Relaxed structures from a DFT study of the reaction O-MoCl4* + NH3 → O-MoCl3(NH2)* + HCl (co-reactant's ligand exchange; following O-H* + MoCl5 → O-MoCl4* + HCl; the grafted Mo is bonded to one O of the surface) on α-cristobalite SiO2(101) with 4.9 single silanols per nm²

They can include metastable forms and reference structures, such as a clean host or a free molecule. Learned potentials proposed many of the starting structures, and made any amorphous part.

A slab (Cl4H18MoNO64Si32, net moment 1 μB), relaxed in r2SCAN+rVV10 with the first 40 atoms held:
120
Lattice="12.8567 0 0 -2.0524 12.6918 0 0 0 25" pbc="T T F"
H 7.08 2.814 6
H 3.353 5.987 6
H -0.375 9.16 6
H 8.755 12.333 6
H 1.73 0.184 6.474
H 10.859 3.357 6.474
H 7.132 6.53 6.474
H 3.405 9.703 6.474
O 5.86 1.102 7.332
O 2.133 4.275 7.332
O 11.262 7.448 7.332
O 7.535 10.621 7.332
Si 6.589 2.542 7.355
Si 2.862 5.715 7.355
Si -0.866 8.888 7.355
Si 8.264 12.061 7.355
Si 2.254 0.294 7.843
O 9.266 0.518 7.774
Si 11.383 3.467 7.843
O 5.539 3.691 7.774
Si 7.656 6.64 7.843
O 1.812 6.864 7.774
Si 3.929 9.813 7.843
O 10.942 10.037 7.774
O 0 2.816 7.898
O 9.129 5.989 7.898
O 5.402 9.162 7.898
O 1.675 12.335 7.898
Si 5.232 0.017 8.345
O 2.383 1.84 8.29
Si 1.505 3.19 8.345
O 11.512 5.013 8.29
Si 10.634 6.363 8.345
O 7.785 8.186 8.29
Si 6.907 9.536 8.345
O 4.058 11.358 8.29
O 7.806 2.577 8.414
O 4.078 5.75 8.414
O 0.351 8.923 8.414
O 9.48 12.096 8.414
Si 1.65 8.065 8.849
Si 10.776 11.239 8.849
Si 9.107 1.72 8.851
O 10.408 2.676 8.863
Si 5.379 4.89 8.853
O 6.678 5.85 8.863
O 2.951 9.022 8.867
O -0.77 12.186 8.867
O 5.235 0.639 9.837
O 1.539 3.839 9.817
O 10.673 7.012 9.82
O 6.915 10.173 9.829
O 8.932 1.14 10.346
O 5.205 4.299 10.346
O 1.453 7.487 10.346
O 10.54 10.673 10.342
O 0.189 2.104 11.238
O 9.257 5.321 11.224
Si 4.644 0.416 11.319
Si 0.911 3.553 11.271
Si 10.03 6.741 11.27
O 5.519 8.508 11.293
Si 6.301 9.927 11.298
O 1.839 11.665 11.347
O -0.153 4.718 11.622
O 9.006 7.932 11.633
O 3.608 1.59 11.697
O 5.289 11.125 11.678
Si 9.472 1.347 11.861
Si 5.724 4.501 11.87
Si 1.963 7.626 11.873
O -0.296 10.176 11.944
Si 11.081 10.83 11.858
O 10.944 0.72 12.052
O 7.199 3.886 12.085
O 3.445 7.032 12.067
O 9.599 2.911 12.238
O 5.845 6.07 12.232
O 2.07 9.189 12.313
Si 1.215 10.551 12.322
O -1.603 12.377 12.289
O 5.846 0.463 12.395
Si 12.484 1.077 12.367
O 2.089 3.625 12.37
Si 8.74 4.273 12.354
O 11.204 6.751 12.384
Si 4.981 7.423 12.372
O 7.491 9.945 12.388
O 8.441 0.579 12.836
Si 3.39 2.767 12.803
O 4.692 3.729 12.843
Si -0.359 5.856 12.758
O 0.944 6.817 12.829
Si 8.788 9.065 12.773
O 10.079 10.038 12.841
Si 5.107 12.289 12.786
O -0.202 1.778 13.824
O 8.938 4.948 13.823
O 5.082 8.03 13.877
O 1.286 11.162 13.851
H 9.832 4.895 14.189
O -0.718 5.16 14.183
H 5.968 8.21 14.215
O 8.423 8.376 14.197
O 4.869 11.572 14.223
H 0.623 1.604 14.296
O 2.998 2.175 14.252
H -0.333 4.296 14.364
H 8.822 7.526 14.405
H 3.566 10.033 14.746
H 3.599 1.616 14.766
H 4.406 12.104 14.89
H 2.612 8.722 15.002
Cl -0.261 9.074 15.266
N 2.875 9.627 15.381
Mo 1.061 10.937 15.666
Cl 4.638 0.08 16.038
Cl -0.746 12.29 16.02
H 3.347 9.454 16.263
Cl 1.362 10.306 17.848

A slab (Cl4H18MoNO64Si32, net moment 1 μB), relaxed in r2SCAN+rVV10 with the first 40 atoms held:
120
Lattice="12.8567 0 0 -2.0524 12.6918 0 0 0 25" pbc="T T F"
H 7.08 2.814 6
H 3.353 5.987 6
H -0.375 9.16 6
H 8.755 12.333 6
H 1.73 0.184 6.474
H 10.859 3.357 6.474
H 7.132 6.53 6.474
H 3.405 9.703 6.474
O 5.86 1.102 7.332
O 2.133 4.275 7.332
O 11.262 7.448 7.332
O 7.535 10.621 7.332
Si 6.589 2.542 7.355
Si 2.862 5.715 7.355
Si -0.866 8.888 7.355
Si 8.264 12.061 7.355
Si 2.254 0.294 7.843
O 9.266 0.518 7.774
Si 11.383 3.467 7.843
O 5.539 3.691 7.774
Si 7.656 6.64 7.843
O 1.812 6.864 7.774
Si 3.929 9.813 7.843
O 10.942 10.037 7.774
O 0 2.816 7.898
O 9.129 5.989 7.898
O 5.402 9.162 7.898
O 1.675 12.335 7.898
Si 5.232 0.017 8.345
O 2.383 1.84 8.29
Si 1.505 3.19 8.345
O 11.512 5.013 8.29
Si 10.634 6.363 8.345
O 7.785 8.186 8.29
Si 6.907 9.536 8.345
O 4.058 11.358 8.29
O 7.806 2.577 8.414
O 4.078 5.75 8.414
O 0.351 8.923 8.414
O 9.48 12.096 8.414
Si 1.65 8.062 8.848
Si 10.774 11.241 8.84
Si 9.106 1.719 8.851
O 10.408 2.675 8.863
Si 5.378 4.891 8.853
O 6.679 5.848 8.863
O 2.947 9.025 8.867
O -0.77 12.183 8.868
O 5.255 0.635 9.842
O 1.555 3.835 9.82
O 10.658 7.01 9.825
O 6.944 10.167 9.827
O 8.918 1.136 10.342
O 5.193 4.312 10.348
O 1.465 7.463 10.34
O 10.518 10.67 10.329
O 0.153 2.158 11.245
Si 4.664 0.444 11.328
Si 0.929 3.576 11.279
O 9.27 5.346 11.283
Si 10.033 6.768 11.293
O 5.496 8.552 11.3
Si 6.324 9.944 11.296
O 1.799 11.726 11.357
O -0.094 4.781 11.622
O 5.335 11.171 11.634
O 3.657 1.645 11.69
O 9.025 7.971 11.662
Si 11.088 10.862 11.821
Si 9.465 1.349 11.853
Si 5.733 4.528 11.862
Si 1.995 7.654 11.856
O -0.304 10.169 11.901
O 10.938 0.707 12.017
O 7.197 3.879 12.045
O 3.464 7.045 12.07
O 9.606 2.915 12.212
O 5.871 6.097 12.215
O 2.1 9.234 12.213
O -1.585 12.41 12.234
Si 12.468 1.094 12.347
Si 1.207 10.561 12.274
O 5.84 0.435 12.434
O 2.095 3.622 12.392
Si 8.73 4.264 12.37
O 11.231 6.794 12.386
Si 5.006 7.445 12.382
O 7.511 9.95 12.392
O 8.438 0.602 12.847
Si 3.422 2.797 12.815
Si -0.328 5.907 12.755
Si 8.825 9.107 12.805
Si 5.127 12.279 12.795
O 4.7 3.785 12.857
O 0.939 6.928 12.853
O 10.13 10.079 12.86
O -0.227 1.775 13.811
O 1.205 11.07 13.842
O 8.837 4.868 13.867
O 5.287 7.972 13.886
H 9.717 5.004 14.236
O -0.652 5.234 14.197
H 4.858 8.776 14.206
O 4.95 11.475 14.184
O 3.073 2.182 14.264
O 8.715 8.491 14.292
H 0.466 1.425 14.387
H -0.276 4.366 14.383
H 0.14 8.503 14.445
H 7.907 8.02 14.52
H -1.157 9.524 14.504
H 3.696 1.651 14.773
H 4.397 11.821 14.894
N -0.347 9.186 15.025
Cl 2.758 9.239 15.594
Mo 1.051 10.848 15.655
Cl -0.824 12.244 15.739
H -0.7 8.691 15.838
Cl 2.52 12.564 16.224
Cl 0.545 10.124 17.765

A slab (Cl4H18MoNO64Si32, net moment 1 μB), relaxed in r2SCAN+rVV10 with the first 40 atoms held:
120
Lattice="12.8567 0 0 -2.0524 12.6918 0 0 0 25" pbc="T T F"
H 7.08 2.814 6
H 3.353 5.987 6
H -0.375 9.16 6
H 8.755 12.333 6
H 1.73 0.184 6.474
H 10.859 3.357 6.474
H 7.132 6.53 6.474
H 3.405 9.703 6.474
O 5.86 1.102 7.332
O 2.133 4.275 7.332
O 11.262 7.448 7.332
O 7.535 10.621 7.332
Si 6.589 2.542 7.355
Si 2.862 5.715 7.355
Si -0.866 8.888 7.355
Si 8.264 12.061 7.355
Si 2.254 0.294 7.843
O 9.266 0.518 7.774
Si 11.383 3.467 7.843
O 5.539 3.691 7.774
Si 7.656 6.64 7.843
O 1.812 6.864 7.774
Si 3.929 9.813 7.843
O 10.942 10.037 7.774
O 0 2.816 7.898
O 9.129 5.989 7.898
O 5.402 9.162 7.898
O 1.675 12.335 7.898
Si 5.232 0.017 8.345
O 2.383 1.84 8.29
Si 1.505 3.19 8.345
O 11.512 5.013 8.29
Si 10.634 6.363 8.345
O 7.785 8.186 8.29
Si 6.907 9.536 8.345
O 4.058 11.358 8.29
O 7.806 2.577 8.414
O 4.078 5.75 8.414
O 0.351 8.923 8.414
O 9.48 12.096 8.414
Si 9.106 1.721 8.848
Si 5.377 4.892 8.849
Si 1.651 8.064 8.848
Si 10.776 11.236 8.848
O 10.409 2.674 8.865
O 6.679 5.847 8.864
O 2.95 9.025 8.865
O -0.773 12.188 8.867
O 5.261 0.636 9.839
O 1.511 3.825 9.829
O 10.69 7.007 9.819
O 6.919 10.183 9.826
O 8.911 1.149 10.343
O 5.184 4.303 10.34
O 1.473 7.474 10.34
O 10.551 10.646 10.334
Si 4.655 0.415 11.314
O 0.164 2.157 11.329
Si 0.914 3.593 11.31
O 9.285 5.328 11.253
Si 10.065 6.747 11.279
O 5.566 8.476 11.266
Si 6.32 9.907 11.296
O 1.794 11.7 11.322
O 9.031 7.938 11.617
O 3.648 1.617 11.678
O -0.11 4.778 11.686
O 5.282 11.078 11.704
Si 5.756 4.491 11.844
Si 11.095 10.808 11.847
Si 9.466 1.336 11.852
Si 2.005 7.657 11.856
O 10.93 0.673 11.999
O 7.225 3.848 11.99
O 3.479 7.029 12.046
O -0.283 10.157 11.954
O 5.89 6.053 12.228
O 2.139 9.235 12.22
O 9.609 2.891 12.263
Si 8.751 4.255 12.345
Si 1.232 10.556 12.298
O -1.609 12.364 12.25
O 5.834 0.398 12.418
Si 12.459 1.05 12.362
O 2.133 3.637 12.37
O 11.23 6.772 12.393
Si 5.019 7.406 12.352
O 7.512 9.934 12.383
O 8.436 0.57 12.829
Si 3.438 2.789 12.782
O 4.747 3.728 12.85
Si -0.305 5.933 12.818
O 0.982 6.912 12.843
Si 8.812 9.053 12.771
O 10.103 10.024 12.849
Si 5.123 12.26 12.802
O -0.203 1.696 13.841
O 8.966 4.841 13.845
O 5.265 8.031 13.833
O 1.308 11.132 13.842
H 8.738 5.759 14.032
O 8.555 8.3 14.188
O 3.218 2.148 14.265
O -0.461 5.329 14.304
O 4.967 11.683 14.311
H 4.501 8.201 14.4
H 2.299 1.976 14.507
H 11.575 4.872 14.509
H 7.654 8.363 14.525
H 4.605 10.797 14.458
H 12.607 1.095 14.591
H 4.15 0.722 15.18
H 3.406 12.405 15.324
Cl -0.311 9.099 15.5
Cl 3.043 9.438 15.582
Mo 1.108 10.871 15.656
N 2.492 12.638 15.722
Cl -0.647 12.405 15.838
H 4.689 0.273 16.67
Cl 1.378 10.88 17.931

A slab (Cl4H18MoNO64Si32, net moment 1 μB), relaxed in r2SCAN+rVV10 with the first 40 atoms held:
120
Lattice="12.8567 0 0 -2.0524 12.6918 0 0 0 25" pbc="T T F"
H 7.08 2.814 6
H 3.353 5.987 6
H -0.375 9.16 6
H 8.755 12.333 6
H 1.73 0.184 6.474
H 10.859 3.357 6.474
H 7.132 6.53 6.474
H 3.405 9.703 6.474
O 5.86 1.102 7.332
O 2.133 4.275 7.332
O 11.262 7.448 7.332
O 7.535 10.621 7.332
Si 6.589 2.542 7.355
Si 2.862 5.715 7.355
Si -0.866 8.888 7.355
Si 8.264 12.061 7.355
Si 2.254 0.294 7.843
O 9.266 0.518 7.774
Si 11.383 3.467 7.843
O 5.539 3.691 7.774
Si 7.656 6.64 7.843
O 1.812 6.864 7.774
Si 3.929 9.813 7.843
O 10.942 10.037 7.774
O 0 2.816 7.898
O 9.129 5.989 7.898
O 5.402 9.162 7.898
O 1.675 12.335 7.898
Si 5.232 0.017 8.345
O 2.383 1.84 8.29
Si 1.505 3.19 8.345
O 11.512 5.013 8.29
Si 10.634 6.363 8.345
O 7.785 8.186 8.29
Si 6.907 9.536 8.345
O 4.058 11.358 8.29
O 7.806 2.577 8.414
O 4.078 5.75 8.414
O 0.351 8.923 8.414
O 9.48 12.096 8.414
Si 1.65 8.065 8.848
Si 10.776 11.239 8.849
Si 9.107 1.72 8.85
O 10.408 2.676 8.863
Si 5.379 4.89 8.853
O 6.678 5.85 8.863
O 2.951 9.023 8.867
O -0.77 12.186 8.867
O 5.236 0.64 9.837
O 1.539 3.839 9.817
O 10.671 7.011 9.821
O 6.914 10.174 9.828
O 8.932 1.136 10.344
O 5.206 4.297 10.346
O 1.454 7.486 10.345
O 10.542 10.672 10.342
O 0.189 2.106 11.24
O 9.259 5.322 11.23
Si 4.647 0.416 11.32
Si 0.913 3.554 11.272
Si 10.032 6.742 11.274
O 5.526 8.506 11.294
Si 6.303 9.926 11.298
O 1.844 11.664 11.346
O -0.15 4.719 11.626
O 9.01 7.933 11.641
O 3.61 1.588 11.699
O 5.289 11.121 11.682
Si 9.476 1.343 11.857
Si 5.728 4.497 11.868
Si 1.968 7.625 11.87
O -0.291 10.175 11.939
Si 11.087 10.83 11.855
O 10.948 0.714 12.046
O 7.202 3.88 12.08
O 3.45 7.031 12.062
O 9.604 2.908 12.23
O 5.85 6.066 12.23
O 2.076 9.188 12.312
Si 1.219 10.549 12.319
O -1.595 12.377 12.284
O 5.849 0.462 12.396
Si 12.487 1.075 12.365
O 2.093 3.625 12.369
Si 8.743 4.267 12.355
O 11.209 6.753 12.385
Si 4.987 7.419 12.371
O 7.496 9.951 12.384
O 8.445 0.578 12.834
Si 3.393 2.766 12.803
O 4.696 3.726 12.842
Si -0.354 5.858 12.76
O 0.951 6.817 12.829
Si 8.792 9.072 12.775
O 10.086 10.041 12.842
Si 5.111 12.289 12.787
O -0.203 1.771 13.825
O 8.937 4.929 13.828
O 1.29 11.159 13.85
O 5.086 8.023 13.877
H 9.83 4.881 14.194
O -0.714 5.168 14.187
H 5.973 8.194 14.218
O 8.418 8.398 14.203
O 4.877 11.576 14.227
H 0.615 1.585 14.304
O 3.001 2.176 14.253
H -0.314 4.313 14.381
H 8.862 7.583 14.455
H 3.602 1.617 14.767
H 3.59 10.064 14.768
H 2.63 8.744 14.939
H 4.424 12.114 14.897
Cl -0.25 9.065 15.265
N 2.884 9.63 15.369
Mo 1.068 10.932 15.663
Cl 4.636 0.079 16.041
Cl -0.745 12.28 16.019
H 3.334 9.413 16.252
Cl 1.373 10.296 17.844

A slab (Cl4H15MoO64Si32, net moment 1 μB), relaxed in r2SCAN+rVV10 with the first 40 atoms held:
116
Lattice="12.8567 0 0 -2.0524 12.6918 0 0 0 25" pbc="T T F"
H 7.08 2.814 6
H 3.353 5.987 6
H -0.375 9.16 6
H 8.755 12.333 6
H 1.73 0.184 6.474
H 10.859 3.357 6.474
H 7.132 6.53 6.474
H 3.405 9.703 6.474
O 5.86 1.102 7.332
O 2.133 4.275 7.332
O 11.262 7.448 7.332
O 7.535 10.621 7.332
Si 6.589 2.542 7.355
Si 2.862 5.715 7.355
Si -0.866 8.888 7.355
Si 8.264 12.061 7.355
Si 2.254 0.294 7.843
O 9.266 0.518 7.774
Si 11.383 3.467 7.843
O 5.539 3.691 7.774
Si 7.656 6.64 7.843
O 1.812 6.864 7.774
Si 3.929 9.813 7.843
O 10.942 10.037 7.774
O 0 2.816 7.898
O 9.129 5.989 7.898
O 5.402 9.162 7.898
O 1.675 12.335 7.898
Si 5.232 0.017 8.345
O 2.383 1.84 8.29
Si 1.505 3.19 8.345
O 11.512 5.013 8.29
Si 10.634 6.363 8.345
O 7.785 8.186 8.29
Si 6.907 9.536 8.345
O 4.058 11.358 8.29
O 7.806 2.577 8.414
O 4.078 5.75 8.414
O 0.351 8.923 8.414
O 9.48 12.096 8.414
Si 1.648 8.063 8.848
Si 10.776 11.24 8.843
Si 9.108 1.718 8.855
O 10.408 2.675 8.863
Si 5.377 4.893 8.857
O 6.68 5.847 8.864
O 2.949 9.023 8.868
O -0.77 12.186 8.867
O 5.256 0.641 9.839
O 1.534 3.836 9.82
O 10.646 7.005 9.825
O 6.956 10.16 9.828
O 1.433 7.489 10.343
O 10.54 10.668 10.331
O 8.941 1.132 10.351
O 5.181 4.333 10.359
O 0.147 2.118 11.232
Si 4.65 0.399 11.31
Si 0.892 3.556 11.268
O 9.265 5.322 11.281
Si 10.021 6.752 11.292
O 5.504 8.498 11.26
Si 6.317 9.9 11.28
O 1.816 11.658 11.278
O -0.149 4.732 11.631
O 5.301 11.112 11.604
O 3.619 1.573 11.696
O 8.998 7.943 11.66
Si 11.069 10.844 11.843
Si 9.449 1.336 11.879
Si 5.702 4.516 11.886
Si 1.962 7.62 11.864
O -0.311 10.173 11.948
O 3.443 7.022 12.016
O 10.926 0.719 12.102
O 7.172 3.884 12.06
Si 1.211 10.539 12.247
O 9.558 2.897 12.257
O 5.813 6.072 12.307
O 2.074 9.194 12.287
O -1.596 12.393 12.257
O 5.815 0.374 12.426
Si 12.472 1.083 12.369
O 2.069 3.587 12.372
Si 8.706 4.265 12.383
O 11.22 6.779 12.377
Si 4.966 7.442 12.371
O 7.467 9.904 12.409
O 8.409 0.548 12.835
Si 3.383 2.75 12.795
O 4.674 3.718 12.849
Si -0.359 5.874 12.765
O 0.947 6.832 12.835
Si 8.802 9.075 12.811
O 10.069 10.081 12.837
Si 5.107 12.218 12.767
O -0.17 1.758 13.834
O 1.307 11.219 13.779
O 8.809 4.895 13.87
O 5.157 8.057 13.859
H 4.996 8.995 14.022
O 4.919 11.37 14.138
H 0.725 1.722 14.199
O 2.984 2.134 14.24
H 9.686 5.076 14.228
O -0.718 5.19 14.193
O 8.689 8.451 14.292
H -0.371 4.311 14.373
H 7.929 7.897 14.492
H 3.631 1.661 14.782
H 4.501 11.8 14.896
Cl -0.368 9.301 15.355
Mo 1.134 11.015 15.547
Cl 4.737 0.082 16.012
Cl 2.543 9.645 16.637
Cl -0.415 12.249 16.611

A slab (Cl4H15MoO64Si32, net moment 1 μB), relaxed in r2SCAN+rVV10 with the first 40 atoms held:
116
Lattice="12.8567 0 0 -2.0524 12.6918 0 0 0 25" pbc="T T F"
H 7.08 2.814 6
H 3.353 5.987 6
H -0.375 9.16 6
H 8.755 12.333 6
H 1.73 0.184 6.474
H 10.859 3.357 6.474
H 7.132 6.53 6.474
H 3.405 9.703 6.474
O 5.86 1.102 7.332
O 2.133 4.275 7.332
O 11.262 7.448 7.332
O 7.535 10.621 7.332
Si 6.589 2.542 7.355
Si 2.862 5.715 7.355
Si -0.866 8.888 7.355
Si 8.264 12.061 7.355
Si 2.254 0.294 7.843
O 9.266 0.518 7.774
Si 11.383 3.467 7.843
O 5.539 3.691 7.774
Si 7.656 6.64 7.843
O 1.812 6.864 7.774
Si 3.929 9.813 7.843
O 10.942 10.037 7.774
O 0 2.816 7.898
O 9.129 5.989 7.898
O 5.402 9.162 7.898
O 1.675 12.335 7.898
Si 5.232 0.017 8.345
O 2.383 1.84 8.29
Si 1.505 3.19 8.345
O 11.512 5.013 8.29
Si 10.634 6.363 8.345
O 7.785 8.186 8.29
Si 6.907 9.536 8.345
O 4.058 11.358 8.29
O 7.806 2.577 8.414
O 4.078 5.75 8.414
O 0.351 8.923 8.414
O 9.48 12.096 8.414
Si 1.646 8.062 8.848
Si 10.776 11.239 8.846
Si 9.109 1.721 8.854
O 10.409 2.677 8.862
Si 5.378 4.892 8.856
O 6.679 5.848 8.862
O 2.949 9.021 8.868
O -0.77 12.186 8.867
O 5.247 0.636 9.841
O 1.53 3.838 9.818
O 10.674 7.019 9.815
O 6.931 10.148 9.838
O 1.416 7.475 10.335
O 10.54 10.67 10.337
O 8.948 1.153 10.356
O 5.197 4.317 10.355
O 0.164 2.11 11.24
O 9.239 5.328 11.201
Si 4.641 0.409 11.316
Si 0.89 3.558 11.266
Si 10.014 6.748 11.257
O 5.484 8.524 11.317
Si 6.3 9.921 11.305
O 1.803 11.67 11.307
O -0.167 4.724 11.623
O 8.988 7.938 11.61
O 5.321 11.158 11.64
O 3.611 1.592 11.688
Si 9.452 1.372 11.883
Si 5.701 4.53 11.884
Si 1.941 7.61 11.857
Si 11.056 10.837 11.856
O 3.414 6.991 12.001
O -0.321 10.177 11.971
O 10.924 0.748 12.116
O 7.177 3.915 12.098
O 9.574 2.938 12.257
O 5.81 6.092 12.267
O 2.059 9.184 12.262
Si 1.207 10.534 12.263
O -1.62 12.384 12.282
O 5.807 0.407 12.429
Si 12.475 1.09 12.382
O 2.068 3.614 12.367
Si 8.719 4.303 12.351
O 11.181 6.756 12.376
Si 4.921 7.439 12.385
O 7.466 9.907 12.423
O 8.4 0.617 12.84
Si 3.379 2.769 12.789
O 4.672 3.734 12.847
Si -0.383 5.866 12.755
O 0.914 6.832 12.828
Si 8.786 9.041 12.783
O 10.048 10.057 12.835
Si 5.107 12.271 12.795
O -0.158 1.772 13.843
O 8.916 5.019 13.804
O 1.322 11.181 13.806
O 4.905 8.032 13.885
H 0.742 1.739 14.199
O 2.969 2.155 14.232
H 9.81 4.98 14.173
O -0.757 5.176 14.18
O 8.564 8.326 14.215
H 5.613 8.598 14.203
O 4.945 11.488 14.196
H 8.637 7.366 14.257
H -0.352 4.328 14.389
H 3.604 1.667 14.777
H 4.465 11.908 14.919
Cl -0.451 9.34 15.35
Mo 1.06 11.048 15.572
Cl 4.66 0.122 16.025
Cl -0.534 12.337 16.493
Cl 2.353 9.737 16.85

A slab (Cl3H17MoNO64Si32, net moment 1 μB), relaxed in r2SCAN+rVV10 with the first 40 atoms held:
118
Lattice="12.8567 0 0 -2.0524 12.6918 0 0 0 25" pbc="T T F"
H 7.08 2.814 6
H 3.353 5.987 6
H -0.375 9.16 6
H 8.755 12.333 6
H 1.73 0.184 6.474
H 10.859 3.357 6.474
H 7.132 6.53 6.474
H 3.405 9.703 6.474
O 5.86 1.102 7.332
O 2.133 4.275 7.332
O 11.262 7.448 7.332
O 7.535 10.621 7.332
Si 6.589 2.542 7.355
Si 2.862 5.715 7.355
Si -0.866 8.888 7.355
Si 8.264 12.061 7.355
Si 2.254 0.294 7.843
O 9.266 0.518 7.774
Si 11.383 3.467 7.843
O 5.539 3.691 7.774
Si 7.656 6.64 7.843
O 1.812 6.864 7.774
Si 3.929 9.813 7.843
O 10.942 10.037 7.774
O 0 2.816 7.898
O 9.129 5.989 7.898
O 5.402 9.162 7.898
O 1.675 12.335 7.898
Si 5.232 0.017 8.345
O 2.383 1.84 8.29
Si 1.505 3.19 8.345
O 11.512 5.013 8.29
Si 10.634 6.363 8.345
O 7.785 8.186 8.29
Si 6.907 9.536 8.345
O 4.058 11.358 8.29
O 7.806 2.577 8.414
O 4.078 5.75 8.414
O 0.351 8.923 8.414
O 9.48 12.096 8.414
Si 9.11 1.721 8.849
Si 10.773 11.238 8.847
O 10.409 2.679 8.862
Si 5.378 4.891 8.854
O 6.678 5.849 8.863
Si 1.65 8.065 8.852
O 2.951 9.024 8.866
O -0.771 12.182 8.868
O 5.237 0.618 9.847
O 1.541 3.843 9.817
O 10.679 7.02 9.815
O 6.912 10.163 9.833
O 8.955 1.148 10.348
O 5.202 4.301 10.349
O 10.504 10.668 10.333
O 1.462 7.49 10.35
O 0.205 2.091 11.227
O 9.226 5.341 11.195
Si 4.646 0.411 11.333
Si 0.905 3.55 11.265
Si 10.017 6.751 11.255
O 5.498 8.538 11.336
Si 6.3 9.944 11.309
O 1.814 11.678 11.388
O -0.173 4.699 11.62
O 8.998 7.946 11.61
O 3.621 1.607 11.684
O 5.317 11.169 11.673
Si 11.059 10.816 11.842
Si 9.481 1.382 11.864
Si 5.714 4.518 11.873
Si 1.951 7.637 11.886
O -0.325 10.15 11.893
O 10.948 0.754 12.094
O 7.188 3.9 12.097
O 3.433 7.048 12.098
O 9.605 2.951 12.223
O 5.832 6.086 12.226
Si 8.73 4.301 12.341
O 2.036 9.2 12.322
Si 1.165 10.548 12.327
O -1.613 12.361 12.274
O 5.836 0.455 12.422
Si 12.502 1.076 12.367
O 2.077 3.621 12.374
O 11.183 6.742 12.375
Si 4.968 7.439 12.406
O 7.495 9.958 12.394
Si -0.378 5.849 12.746
O 8.434 0.64 12.833
Si 3.39 2.774 12.791
O 4.68 3.746 12.849
O 0.924 6.803 12.811
Si 8.781 9.058 12.769
Si 5.128 12.315 12.8
O 10.076 10.029 12.851
O -0.132 1.762 13.827
O 8.939 4.997 13.8
O 5.087 8.003 13.923
O 1.105 11.159 13.864
H 0.773 1.748 14.171
O 2.99 2.151 14.234
H 9.835 4.943 14.161
O -0.748 5.163 14.175
H 5.975 8.206 14.241
O 8.426 8.337 14.18
O 4.963 11.615 14.247
H 8.742 7.436 14.313
H -0.356 4.306 14.373
H 3.604 1.589 14.727
H 4.432 12.123 14.882
Cl 0.289 8.681 15.419
Mo 1.411 10.675 15.609
H 3.056 8.704 15.658
H 3.927 10.152 15.735
N 3.014 9.711 15.768
Cl 4.714 0.007 15.993
Cl 0.293 11.163 17.528

A slab (Cl3H17MoNO64Si32, net moment 1 μB), relaxed in r2SCAN+rVV10 with the first 40 atoms held:
118
Lattice="12.8567 0 0 -2.0524 12.6918 0 0 0 25" pbc="T T F"
H 7.08 2.814 6
H 3.353 5.987 6
H -0.375 9.16 6
H 8.755 12.333 6
H 1.73 0.184 6.474
H 10.859 3.357 6.474
H 7.132 6.53 6.474
H 3.405 9.703 6.474
O 5.86 1.102 7.332
O 2.133 4.275 7.332
O 11.262 7.448 7.332
O 7.535 10.621 7.332
Si 6.589 2.542 7.355
Si 2.862 5.715 7.355
Si -0.866 8.888 7.355
Si 8.264 12.061 7.355
Si 2.254 0.294 7.843
O 9.266 0.518 7.774
Si 11.383 3.467 7.843
O 5.539 3.691 7.774
Si 7.656 6.64 7.843
O 1.812 6.864 7.774
Si 3.929 9.813 7.843
O 10.942 10.037 7.774
O 0 2.816 7.898
O 9.129 5.989 7.898
O 5.402 9.162 7.898
O 1.675 12.335 7.898
Si 5.232 0.017 8.345
O 2.383 1.84 8.29
Si 1.505 3.19 8.345
O 11.512 5.013 8.29
Si 10.634 6.363 8.345
O 7.785 8.186 8.29
Si 6.907 9.536 8.345
O 4.058 11.358 8.29
O 7.806 2.577 8.414
O 4.078 5.75 8.414
O 0.351 8.923 8.414
O 9.48 12.096 8.414
Si 1.646 8.063 8.849
Si 10.776 11.24 8.843
Si 9.107 1.719 8.854
O 10.409 2.675 8.863
Si 5.377 4.893 8.857
O 6.681 5.847 8.864
O 2.95 9.019 8.867
O -0.77 12.187 8.867
O 5.254 0.638 9.84
O 1.541 3.83 9.822
O 10.655 7.004 9.825
O 6.957 10.15 9.833
O 1.415 7.49 10.341
O 10.537 10.674 10.332
O 8.935 1.139 10.352
O 5.185 4.339 10.363
O 0.155 2.1 11.224
Si 4.65 0.381 11.311
Si 0.899 3.538 11.268
O 9.269 5.303 11.253
Si 10.025 6.734 11.284
O 5.503 8.488 11.265
Si 6.323 9.885 11.288
O 1.83 11.636 11.281
O -0.147 4.711 11.629
O 5.313 11.101 11.619
O 3.616 1.554 11.699
O 8.995 7.917 11.657
Si 11.075 10.836 11.844
Si 9.447 1.333 11.879
Si 5.697 4.518 11.892
Si 1.949 7.616 11.861
O -0.308 10.166 11.936
O 3.428 7.004 11.987
O 10.926 0.716 12.089
O 7.171 3.896 12.072
O 9.554 2.893 12.273
O 5.796 6.071 12.331
O 2.067 9.181 12.3
Si 1.212 10.536 12.272
O -1.6 12.384 12.276
O 5.822 0.372 12.421
Si 12.471 1.075 12.365
O 2.069 3.566 12.379
Si 8.71 4.267 12.374
O 11.214 6.75 12.379
Si 4.94 7.439 12.37
O 7.471 9.875 12.419
O 8.414 0.541 12.837
Si 3.387 2.732 12.797
O 4.675 3.704 12.847
Si -0.358 5.852 12.763
O 0.941 6.818 12.836
Si 8.813 9.05 12.809
O 10.067 10.07 12.829
Si 5.108 12.215 12.77
O -0.186 1.77 13.825
O 8.838 4.932 13.849
O 1.273 11.217 13.783
O 5.071 8.066 13.858
H 4.985 9.018 13.989
H 0.69 1.694 14.226
O 3.008 2.119 14.25
H 9.728 5.055 14.203
O -0.704 5.154 14.189
O 4.911 11.39 14.155
H -0.402 4.249 14.322
O 8.725 8.412 14.286
H 8.139 7.662 14.421
H 3.67 1.663 14.786
H 4.404 11.82 14.859
Cl -0.57 9.436 15.401
Mo 0.978 11.113 15.573
Cl 4.739 0.031 16.066
N 2.077 9.893 16.515
H 1.815 8.927 16.664
Cl -0.478 12.412 16.738
H 2.974 10.151 16.904
